Relaxed structures from a DFT study of Ge(NMe2)4 adsorbed on hydroxylated α-Al2O3(0001), with 15.3 bridging OH per nm²

They can include metastable forms and reference structures, such as a clean host or a free molecule. Learned potentials proposed many of the starting structures, and made any amorphous part.

The free adsorbate (C8GeH24N4), relaxed in r2SCAN+rVV10:
37
C8GeH24N4
Ge -0.001 0 0
C -0.91 0.314 2.657
N 0.215 -0.024 1.813
C 1.17 -0.899 2.457
H -1.571 1.014 2.146
H -1.505 -0.565 2.951
H -0.562 0.797 3.579
H 0.703 -1.812 2.859
H 1.945 -1.199 1.75
H 1.654 -0.387 3.299
C -1.503 -1.457 -1.958
N -0.97 -1.421 -0.614
C -0.708 -2.734 -0.068
H -2.501 -1.916 -1.964
H -1.592 -0.446 -2.358
H -0.875 -2.043 -2.648
H 0.046 -3.295 -0.644
H -0.357 -2.655 0.961
H -1.627 -3.334 -0.061
C -2.402 1.498 -0.448
N -0.962 1.441 -0.576
C -0.337 2.745 -0.576
H -2.815 0.492 -0.357
H -2.849 1.972 -1.332
H -2.726 2.08 0.429
H -0.735 3.358 -1.395
H -0.504 3.3 0.361
H 0.739 2.65 -0.726
C 2.734 0.856 -0.051
N 1.716 0.003 -0.624
C 1.957 -0.324 -2.011
H 2.895 1.774 -0.639
H 2.458 1.149 0.962
H 3.697 0.33 -0.006
H 1.192 -1.008 -2.38
H 1.964 0.564 -2.665
H 2.93 -0.82 -2.123

A slab (Al49C8GeH45N4O84), relaxed in r2SCAN+rVV10 with the first 35 atoms held:
191
Lattice="12.5758 0 0 -6.2879 10.891 0 0 0 28" pbc="T T F"
Al 0.001 0 5
Al 8.085 1.556 5
Al 3.594 3.112 5
Al -0.897 4.668 5
Al 7.187 6.224 5
Al 2.696 7.78 5
Al -1.796 9.335 5
O 11.002 0.59 5.137
O 1.299 1.069 5.137
O 3.871 1.453 5.137
O 6.511 2.146 5.137
O 9.383 2.625 5.137
O -0.621 3.009 5.137
O 2.019 3.702 5.137
O 4.892 4.181 5.137
O 7.464 4.565 5.137
O -2.472 5.258 5.137
O 0.401 5.737 5.137
O 2.972 6.121 5.137
O 5.612 6.814 5.137
O -4.091 7.293 5.137
O -1.519 7.677 5.137
O 1.121 8.369 5.137
O 3.994 8.848 5.137
O 6.565 9.233 5.137
O -3.37 9.925 5.137
O -0.498 10.404 5.137
O 2.074 10.789 5.137
Al 5.391 1.038 6.002
Al 0.899 2.594 6.002
Al 8.984 4.149 6.002
Al 4.492 5.705 6.002
Al 0.001 7.261 6.002
Al -4.49 8.817 6.002
Al 3.594 10.373 6.002
Al 2.696 0.52 6.28
Al 10.78 2.075 6.281
Al 6.289 3.631 6.28
Al 1.797 5.187 6.282
Al -2.694 6.742 6.281
Al 5.39 8.298 6.281
Al 0.899 9.854 6.28
O 4.275 0.066 7.279
O 6.789 0.559 7.277
O 9.598 0.933 7.279
O -0.216 1.621 7.281
O 2.297 2.115 7.278
O 5.106 2.489 7.278
O 7.869 3.177 7.28
O 10.383 3.671 7.279
O 0.615 4.045 7.279
O 3.377 4.733 7.28
O 5.891 5.226 7.277
O 8.7 5.601 7.28
O -1.115 6.289 7.282
O 1.397 6.783 7.278
O 4.207 7.156 7.279
O 6.971 7.845 7.281
O -3.092 8.338 7.278
O -0.283 8.713 7.277
O 2.479 9.4 7.281
O 4.992 9.894 7.278
O -4.775 10.268 7.279
Al 0.002 -0.001 8.15
Al 8.086 1.554 8.149
Al 7.187 6.221 8.15
Al -1.793 9.334 8.147
Al 3.593 3.112 8.15
Al -0.895 4.667 8.155
Al 2.695 7.776 8.154
Al 5.387 1.04 8.609
Al 0.898 2.597 8.612
Al 8.983 4.151 8.611
Al 4.484 5.707 8.612
Al -0.001 7.259 8.614
Al -4.494 8.817 8.61
Al 3.59 10.37 8.611
O 8.361 0.121 9.464
O 11.185 0.475 9.468
O 1.111 0.964 9.465
O 3.869 1.677 9.46
O 6.696 2.033 9.467
O 9.197 2.52 9.464
O -0.622 3.231 9.464
O 2.201 3.59 9.472
O 4.708 4.076 9.462
O 7.465 4.787 9.465
O -2.288 5.143 9.474
O 0.212 5.631 9.47
O 2.963 6.343 9.461
O 5.8 6.699 9.464
O 8.3 7.188 9.467
O -1.52 7.901 9.463
O 1.302 8.261 9.468
O 3.806 8.742 9.466
O 6.564 9.455 9.464
O -3.188 9.815 9.466
O -0.685 10.303 9.463
Al 2.695 0.52 10.382
Al 10.78 2.073 10.377
Al 6.29 3.629 10.383
Al 1.791 5.187 10.418
Al -2.691 6.74 10.386
Al 5.391 8.294 10.383
Al 0.899 9.852 10.384
Al 12.554 0.017 10.721
Al 8.064 1.576 10.719
Al 3.573 3.134 10.717
Al -0.912 4.686 10.731
Al 7.166 6.243 10.721
Al 2.671 7.79 10.726
Al -1.823 9.357 10.713
O 4.226 7.308 11.542
O 6.944 0.442 11.616
H 4.82 0.605 11.642
O 9.606 1.099 11.569
O -0.416 1.547 11.621
O 2.452 2 11.609
H 0.336 2.165 11.614
O 5.117 2.651 11.56
O 7.664 3.096 11.629
O -2.044 3.549 11.612
O 0.618 4.225 11.594
O 3.181 4.657 11.614
O 6.045 5.109 11.615
H 3.917 5.292 11.604
O 8.707 5.768 11.573
O -1.319 6.215 11.631
O 1.548 6.673 11.609
H -0.553 6.815 11.646
O 6.765 7.763 11.63
O -2.943 8.224 11.611
O -0.287 8.894 11.574
O 2.281 9.323 11.627
O 5.142 9.776 11.613
H 3.037 9.935 11.637
O -4.768 10.436 11.568
O -2.219 10.879 11.627
H 8.418 3.71 11.651
H 7.52 8.377 11.651
H 7.365 0.155 12.43
H 2.861 1.704 12.426
H -1.627 3.235 12.418
H 6.459 4.811 12.429
H -2.528 7.935 12.427
H 5.54 9.473 12.432
H 9.762 1.381 12.469
H 5.29 2.906 12.465
H 0.776 4.479 12.516
H 8.86 6.056 12.473
H 1.863 6.473 12.504
H 4.414 7.474 12.465
H -0.18 9.233 12.462
H -4.602 10.702 12.472
H 1.325 8.652 13.745
H 0.397 2.516 13.762
H -1.251 4.743 13.82
H 4.083 4.825 13.751
H 3.581 8.445 14
H 0.2 7.346 14.119
H 4.265 3.19 14.388
H 1.991 2.787 14.461
C 1.079 7.883 14.483
C 0.926 2.978 14.601
C 4.357 4.262 14.643
N 0.679 4.415 14.634
N 2.221 6.977 14.58
C -0.739 4.732 14.788
H 4.311 7.038 14.826
C 3.456 7.714 14.809
H 5.416 4.449 14.876
H -0.871 5.717 15.238
H -1.246 4.006 15.442
H 0.829 8.368 15.44
H 0.6 2.471 15.525
Ge 1.91 5.442 15.549
N 3.522 4.62 15.767
H 3.463 8.287 15.75
H 3.521 2.726 16.743
C 3.742 3.79 16.93
H 4.79 3.854 17.247
N 1.157 5.862 17.164
H 0.107 4.054 17.282
H 2.223 7.652 17.363
H 3.121 4.126 17.762
C 0.437 4.868 17.927
C 1.727 6.907 17.984
H -0.455 5.307 18.395
H 0.94 7.419 18.553
H 1.046 4.43 18.735
H 2.463 6.528 18.711

A slab (Al49C8GeH45N4O84), relaxed in r2SCAN+rVV10 with the first 35 atoms held:
191
Lattice="12.5758 0 0 -6.2879 10.891 0 0 0 28" pbc="T T F"
Al 0.001 0 5
Al 8.085 1.556 5
Al 3.594 3.112 5
Al -0.897 4.668 5
Al 7.187 6.224 5
Al 2.696 7.78 5
Al -1.796 9.335 5
O 11.002 0.59 5.137
O 1.299 1.069 5.137
O 3.871 1.453 5.137
O 6.511 2.146 5.137
O 9.383 2.625 5.137
O -0.621 3.009 5.137
O 2.019 3.702 5.137
O 4.892 4.181 5.137
O 7.464 4.565 5.137
O -2.472 5.258 5.137
O 0.401 5.737 5.137
O 2.972 6.121 5.137
O 5.612 6.814 5.137
O -4.091 7.293 5.137
O -1.519 7.677 5.137
O 1.121 8.369 5.137
O 3.994 8.848 5.137
O 6.565 9.233 5.137
O -3.37 9.925 5.137
O -0.498 10.404 5.137
O 2.074 10.789 5.137
Al 5.391 1.038 6.002
Al 0.899 2.594 6.002
Al 8.984 4.149 6.002
Al 4.492 5.705 6.002
Al 0.001 7.261 6.002
Al -4.49 8.817 6.002
Al 3.594 10.373 6.002
Al 2.696 0.519 6.28
Al 10.78 2.075 6.281
Al 6.289 3.631 6.28
Al 1.797 5.187 6.282
Al -2.694 6.742 6.281
Al 5.39 8.298 6.281
Al 0.899 9.854 6.28
O 4.275 0.066 7.279
O 6.789 0.559 7.277
O 9.598 0.932 7.279
O -0.216 1.621 7.28
O 2.297 2.115 7.278
O 5.106 2.489 7.278
O 7.869 3.177 7.28
O 10.383 3.671 7.279
O 0.615 4.045 7.279
O 3.377 4.733 7.28
O 5.891 5.226 7.277
O 8.7 5.601 7.279
O -1.115 6.289 7.282
O 1.398 6.783 7.278
O 4.207 7.156 7.28
O 6.971 7.845 7.281
O -3.092 8.338 7.278
O -0.283 8.712 7.277
O 2.479 9.4 7.28
O 4.992 9.894 7.278
O -4.775 10.268 7.279
Al 0.002 -0.001 8.15
Al 8.086 1.555 8.148
Al 3.593 3.112 8.149
Al 7.186 6.221 8.15
Al -1.794 9.334 8.146
Al -0.895 4.667 8.156
Al 2.695 7.776 8.154
Al 5.387 1.04 8.608
Al 0.898 2.597 8.612
Al 8.983 4.151 8.61
Al 4.484 5.707 8.613
Al -0.001 7.259 8.614
Al -4.494 8.816 8.61
Al 3.59 10.37 8.61
O 8.361 0.121 9.463
O 11.185 0.475 9.468
O 1.111 0.964 9.465
O 3.868 1.676 9.46
O 6.696 2.033 9.466
O 9.196 2.52 9.463
O -0.621 3.231 9.464
O 2.201 3.59 9.472
O 4.708 4.075 9.462
O 7.465 4.787 9.463
O -2.288 5.143 9.473
O 0.212 5.631 9.471
O 2.963 6.343 9.463
O 5.8 6.699 9.464
O 8.3 7.188 9.467
O -1.521 7.901 9.463
O 1.302 8.261 9.467
O 3.806 8.742 9.467
O 6.564 9.455 9.464
O -3.188 9.814 9.465
O -0.685 10.303 9.462
Al 2.695 0.52 10.382
Al 10.78 2.073 10.376
Al 6.291 3.629 10.382
Al 1.79 5.187 10.419
Al -2.691 6.739 10.386
Al 5.39 8.295 10.384
Al 0.899 9.852 10.382
Al 12.553 0.018 10.722
Al 8.064 1.576 10.718
Al 3.574 3.133 10.715
Al -0.912 4.686 10.732
Al 7.167 6.243 10.72
Al 2.672 7.79 10.726
Al -1.824 9.356 10.712
O 4.225 7.311 11.545
O 6.944 0.443 11.615
H 4.82 0.605 11.639
O 9.606 1.099 11.567
O -0.417 1.548 11.62
O 2.453 2.001 11.61
H 0.335 2.166 11.616
O 5.117 2.65 11.559
O 7.663 3.096 11.629
O -2.043 3.547 11.612
O 0.618 4.225 11.593
O 3.18 4.653 11.616
O 6.045 5.109 11.611
H 3.919 5.285 11.627
O 8.708 5.766 11.572
O -1.32 6.214 11.631
O 1.548 6.674 11.608
H -0.554 6.815 11.644
O 6.766 7.763 11.63
O -2.943 8.223 11.61
H 7.52 8.377 11.65
O -0.287 8.895 11.572
O 2.281 9.324 11.625
O 5.142 9.777 11.613
H 3.037 9.935 11.634
O -4.768 10.437 11.568
O -2.219 10.878 11.625
H 8.416 3.711 11.652
H 7.366 0.156 12.429
H 2.858 1.704 12.428
H -1.62 3.224 12.411
H 6.451 4.811 12.429
H -2.528 7.934 12.426
H 5.542 9.472 12.431
H 9.764 1.379 12.468
H 5.302 2.886 12.467
H 0.776 4.476 12.516
H 8.865 6.048 12.473
H 1.851 6.48 12.507
H 4.409 7.476 12.468
H -0.183 9.237 12.46
H -4.6 10.699 12.472
H 3.705 4.207 13.704
H 1.319 8.705 13.734
H 0.415 2.52 13.772
H -1.249 4.597 13.863
H 3.572 8.475 14.029
H 0.178 7.408 14.083
H 2.006 2.761 14.502
H 5.127 4.916 14.475
C 1.049 7.941 14.469
C 0.945 2.98 14.613
C 4.292 4.209 14.624
N 0.72 4.421 14.618
N 2.18 7.028 14.596
H 4.735 3.211 14.769
C -0.696 4.737 14.797
H 4.268 7.053 14.847
C 3.424 7.745 14.835
H -0.83 5.777 15.096
H 0.774 8.434 15.415
H 0.591 2.495 15.537
H -1.159 4.111 15.574
Ge 1.909 5.473 15.555
N 3.475 4.563 15.764
H 3.44 8.313 15.78
H 5.009 5.492 16.911
C 4.229 4.717 16.988
H 4.731 3.775 17.246
N 1.154 5.872 17.173
H 1.918 7.819 17.273
H 0.395 3.931 17.381
H 3.569 4.981 17.814
C 1.545 7.037 17.933
C 0.655 4.793 17.997
H -0.249 5.105 18.537
H 0.683 7.445 18.478
H 2.329 6.822 18.678
H 1.388 4.458 18.75

A slab (Al49C8GeH45N4O84), relaxed in r2SCAN+rVV10 with the first 35 atoms held:
191
Lattice="12.5758 0 0 -6.2879 10.891 0 0 0 28" pbc="T T F"
Al 0.001 0 5
Al 8.085 1.556 5
Al 3.594 3.112 5
Al -0.897 4.668 5
Al 7.187 6.224 5
Al 2.696 7.78 5
Al -1.796 9.335 5
O 11.002 0.59 5.137
O 1.299 1.069 5.137
O 3.871 1.453 5.137
O 6.511 2.146 5.137
O 9.383 2.625 5.137
O -0.621 3.009 5.137
O 2.019 3.702 5.137
O 4.892 4.181 5.137
O 7.464 4.565 5.137
O -2.472 5.258 5.137
O 0.401 5.737 5.137
O 2.972 6.121 5.137
O 5.612 6.814 5.137
O -4.091 7.293 5.137
O -1.519 7.677 5.137
O 1.121 8.369 5.137
O 3.994 8.848 5.137
O 6.565 9.233 5.137
O -3.37 9.925 5.137
O -0.498 10.404 5.137
O 2.074 10.789 5.137
Al 5.391 1.038 6.002
Al 0.899 2.594 6.002
Al 8.984 4.149 6.002
Al 4.492 5.705 6.002
Al 0.001 7.261 6.002
Al -4.49 8.817 6.002
Al 3.594 10.373 6.002
Al 2.695 0.519 6.282
Al 10.78 2.074 6.281
Al 6.288 3.631 6.282
Al 1.798 5.186 6.281
Al -2.695 6.743 6.279
Al 5.391 8.299 6.281
Al 0.899 9.855 6.28
O 4.276 0.067 7.279
O 6.789 0.56 7.277
O 9.598 0.934 7.279
O -0.216 1.621 7.283
O 2.296 2.115 7.281
O 5.106 2.489 7.281
O 7.869 3.177 7.282
O 10.383 3.67 7.278
O 0.615 4.045 7.278
O 3.377 4.732 7.283
O 5.89 5.226 7.28
O 8.699 5.6 7.279
O -1.114 6.289 7.277
O 1.4 6.783 7.277
O 4.209 7.155 7.279
O 6.97 7.844 7.28
O -3.093 8.337 7.276
O -0.283 8.713 7.277
O 2.479 9.401 7.28
O 4.992 9.895 7.279
O -4.776 10.268 7.279
Al -0.894 4.667 8.145
Al 2.698 7.779 8.149
Al -1.797 9.335 8.146
Al 8.085 1.554 8.15
Al 3.593 3.109 8.158
Al 7.187 6.223 8.151
Al -6.287 10.889 8.157
Al 5.383 1.04 8.613
Al 0.898 2.588 8.615
Al 8.979 4.149 8.611
Al 4.489 5.703 8.612
Al -0.001 7.264 8.607
Al -4.493 8.822 8.612
Al 3.594 10.375 8.611
O 8.363 0.121 9.464
O 11.186 0.478 9.472
O 1.109 0.957 9.472
O 3.864 1.676 9.466
O 6.696 2.033 9.468
O 9.198 2.522 9.468
O -0.619 3.234 9.468
O 2.197 3.593 9.473
O 4.702 4.075 9.471
O 7.461 4.788 9.466
O -2.289 5.147 9.463
O 0.214 5.638 9.461
O 2.971 6.344 9.465
O 5.795 6.699 9.471
O 8.296 7.188 9.466
O -1.519 7.899 9.456
O 1.307 8.257 9.467
O 3.807 8.743 9.464
O 6.56 9.452 9.461
O -3.183 9.814 9.462
O -0.679 10.299 9.461
Al 2.69 0.515 10.414
Al 10.783 2.071 10.388
Al 6.286 3.628 10.387
Al 1.797 5.186 10.383
Al -2.695 6.746 10.377
Al 5.39 8.298 10.383
Al 0.903 9.854 10.382
Al 12.564 0.016 10.735
Al 8.063 1.577 10.721
Al 3.565 3.118 10.735
Al -0.927 4.691 10.708
Al 7.164 6.243 10.725
Al 2.675 7.802 10.719
Al -1.811 9.357 10.707
O 6.944 0.439 11.613
H 4.81 0.622 11.631
O 9.603 1.105 11.576
O -0.423 1.542 11.636
O 2.433 1.999 11.596
O 5.119 2.647 11.56
O 7.662 3.097 11.632
O -2.041 3.557 11.613
H 8.416 3.71 11.649
O 0.605 4.255 11.596
O 3.174 4.652 11.633
O 6.04 5.111 11.616
H 3.935 5.258 11.641
O 8.709 5.768 11.563
O -1.323 6.214 11.623
O 1.564 6.668 11.626
H -0.579 6.84 11.636
O 4.216 7.324 11.57
O 6.767 7.77 11.63
O -2.937 8.228 11.597
H 7.513 8.394 11.62
O -0.272 8.87 11.557
O 2.276 9.322 11.628
O 5.13 9.78 11.598
H 3.03 9.936 11.647
O -4.763 10.431 11.57
O -2.21 10.873 11.613
H 0.35 2.134 11.656
H 7.356 0.14 12.426
H -1.613 3.27 12.424
H 0.669 4.721 12.43
H 6.438 4.811 12.437
H 2.017 6.372 12.42
H -2.537 7.936 12.419
H 5.504 9.519 12.442
H 9.754 1.398 12.474
H 2.654 1.756 12.509
H 5.291 2.852 12.478
H 8.9 6.003 12.471
H 4.378 7.601 12.471
H -0.089 9.107 12.466
H -4.518 10.453 12.506
H 1.295 3.267 13.654
H -1.502 10.494 13.673
H 3.642 3.608 13.893
H -4.179 7.933 13.902
H 6.402 8.992 14.057
H 0.515 1.817 14.248
H 5.978 0.673 14.411
H 6.265 10.728 14.401
C 1.283 2.555 14.481
N 2.596 1.927 14.567
H -2.701 8.611 14.63
N -4.379 9.887 14.594
C -0.922 10.662 14.582
C 3.647 2.921 14.749
C -3.786 8.558 14.711
H -0.221 9.823 14.726
C 6.745 9.8 14.715
H 4.622 2.434 14.808
H 0.996 3.085 15.402
Ge 2.744 0.361 15.525
H 3.518 3.53 15.659
H -4.026 8.06 15.664
H 6.399 9.56 15.731
N -1.79 10.793 15.732
C 5.195 0.272 16.943
H 5.729 1.232 16.851
N 1.913 0.552 17.145
H 2.184 2.627 17.22
H -0.347 10.399 17.199
H -4.586 9.372 17.395
H 4.498 0.35 17.778
C 2.006 1.787 17.891
C -4.552 10.284 17.992
H 1.069 1.982 18.429
H -5.496 10.354 18.549
H 2.815 1.776 18.639
H -3.743 10.168 18.732

A slab (Al49C8GeH45N4O84), relaxed in r2SCAN+rVV10 with the first 35 atoms held:
191
Lattice="12.5758 0 0 -6.2879 10.891 0 0 0 28" pbc="T T F"
Al 0.001 0 5
Al 8.085 1.556 5
Al 3.594 3.112 5
Al -0.897 4.668 5
Al 7.187 6.224 5
Al 2.696 7.78 5
Al -1.796 9.335 5
O 11.002 0.59 5.137
O 1.299 1.069 5.137
O 3.871 1.453 5.137
O 6.511 2.146 5.137
O 9.383 2.625 5.137
O -0.621 3.009 5.137
O 2.019 3.702 5.137
O 4.892 4.181 5.137
O 7.464 4.565 5.137
O -2.472 5.258 5.137
O 0.401 5.737 5.137
O 2.972 6.121 5.137
O 5.612 6.814 5.137
O -4.091 7.293 5.137
O -1.519 7.677 5.137
O 1.121 8.369 5.137
O 3.994 8.848 5.137
O 6.565 9.233 5.137
O -3.37 9.925 5.137
O -0.498 10.404 5.137
O 2.074 10.789 5.137
Al 5.391 1.038 6.002
Al 0.899 2.594 6.002
Al 8.984 4.149 6.002
Al 4.492 5.705 6.002
Al 0.001 7.261 6.002
Al -4.49 8.817 6.002
Al 3.594 10.373 6.002
Al 2.696 0.52 6.28
Al 10.78 2.075 6.28
Al 6.288 3.631 6.282
Al 1.798 5.187 6.281
Al -2.694 6.743 6.28
Al 5.391 8.298 6.281
Al 0.899 9.855 6.28
O 4.276 0.066 7.278
O 6.79 0.56 7.278
O 9.598 0.933 7.279
O -0.218 1.622 7.28
O 2.296 2.116 7.277
O 5.107 2.49 7.28
O 7.868 3.177 7.282
O 10.382 3.671 7.278
O 0.614 4.045 7.278
O 3.378 4.733 7.282
O 5.89 5.226 7.28
O 8.699 5.6 7.279
O -1.115 6.289 7.279
O 1.4 6.783 7.278
O 4.209 7.156 7.28
O 6.97 7.844 7.282
O -3.092 8.338 7.276
O -0.283 8.712 7.278
O 2.479 9.4 7.281
O 4.992 9.895 7.279
O -4.775 10.267 7.278
Al -0.897 4.667 8.148
Al -1.796 9.335 8.147
Al 0.003 -0.001 8.15
Al 8.085 1.555 8.15
Al 3.594 3.11 8.156
Al 7.187 6.22 8.152
Al 2.698 7.777 8.151
Al 5.386 1.041 8.613
Al 0.897 2.594 8.61
Al 8.977 4.15 8.612
Al 4.49 5.701 8.614
Al -0.001 7.264 8.61
Al -4.493 8.818 8.611
Al 3.592 10.373 8.611
O 8.362 0.121 9.465
O 11.185 0.476 9.471
O 1.108 0.961 9.46
O 3.861 1.675 9.455
O 6.694 2.033 9.474
O 9.2 2.519 9.465
O -0.621 3.233 9.464
O 2.2 3.593 9.466
O 4.703 4.074 9.475
O 7.461 4.787 9.467
O -2.29 5.147 9.468
O 0.213 5.635 9.463
O 2.972 6.344 9.466
O 5.796 6.7 9.471
O 8.299 7.189 9.467
O -1.52 7.901 9.462
O 1.307 8.258 9.468
O 3.808 8.745 9.469
O 6.563 9.454 9.463
O -3.185 9.812 9.463
O -0.68 10.3 9.461
Al 2.694 0.521 10.387
Al 10.784 2.073 10.384
Al 6.28 3.626 10.407
Al 1.798 5.184 10.382
Al -2.693 6.745 10.385
Al 5.393 8.295 10.386
Al 0.901 9.855 10.384
Al 12.559 0.016 10.721
Al 8.066 1.576 10.719
Al 3.565 3.119 10.734
Al -0.923 4.691 10.715
Al 7.167 6.242 10.722
Al 2.674 7.801 10.722
Al -1.814 9.358 10.713
O 6.946 0.445 11.617
H 4.805 0.63 11.632
O 9.609 1.1 11.571
O -0.411 1.544 11.628
O 2.427 1.994 11.587
H 0.354 2.147 11.616
O 5.105 2.658 11.573
O 7.679 3.104 11.622
O -2.041 3.555 11.611
H 8.433 3.718 11.63
O 0.614 4.226 11.573
O 3.164 4.651 11.635
O 6.049 5.113 11.615
H 3.924 5.258 11.648
O 8.711 5.771 11.57
O -1.319 6.213 11.628
O 1.552 6.668 11.615
H -0.565 6.828 11.645
O 4.215 7.324 11.573
O 6.767 7.765 11.63
O -2.933 8.228 11.616
H 7.519 8.383 11.647
O -0.274 8.88 11.563
O 2.274 9.322 11.631
O 5.15 9.777 11.62
O -4.762 10.426 11.561
O -2.216 10.882 11.606
H 3.028 9.936 11.652
H 7.356 0.144 12.431
H -1.631 3.269 12.43
H 6.458 4.796 12.424
H 1.972 6.377 12.429
H -2.517 7.929 12.429
H 5.569 9.478 12.43
H 9.77 1.373 12.473
H 2.663 1.76 12.499
H 5.153 2.752 12.533
H 0.75 4.558 12.459
H 8.871 6.044 12.473
H 4.377 7.603 12.473
H -0.103 9.14 12.468
H -4.559 10.688 12.459
H -2.073 10.335 13.744
H 0.744 2.732 13.788
H 7.001 2.708 13.787
H 5.014 4.717 13.841
H 0.644 0.451 14.035
H 2.238 3.629 14.037
H -0.476 9.964 14.418
C 1.588 2.866 14.47
H 6.514 1.23 14.613
N 2.306 1.596 14.571
C -1.558 10 14.647
C 6.47 2.319 14.664
N 5.077 2.76 14.664
C 1.392 0.49 14.837
C 4.943 4.209 14.808
H -1.866 8.968 14.871
H -4.353 10.436 14.872
H 3.976 4.468 15.242
H 1.202 3.223 15.438
H 5.717 4.62 15.472
Ge 3.869 1.687 15.553
H 7.012 2.642 15.569
H 0.832 0.592 15.779
N -1.838 10.864 15.772
H 0.012 10.611 16.8
C -1.076 10.527 16.955
N 3.547 2.49 17.167
H 5.488 3.27 17.295
H -1.284 9.492 17.254
H 1.616 1.704 17.366
H 4.935 0.286 17.786
C 4.632 3.057 17.936
C 2.429 2.079 17.986
H 4.323 4 18.406
H 2.044 2.931 18.561
H 2.695 1.289 18.709
H 4.976 2.389 18.742
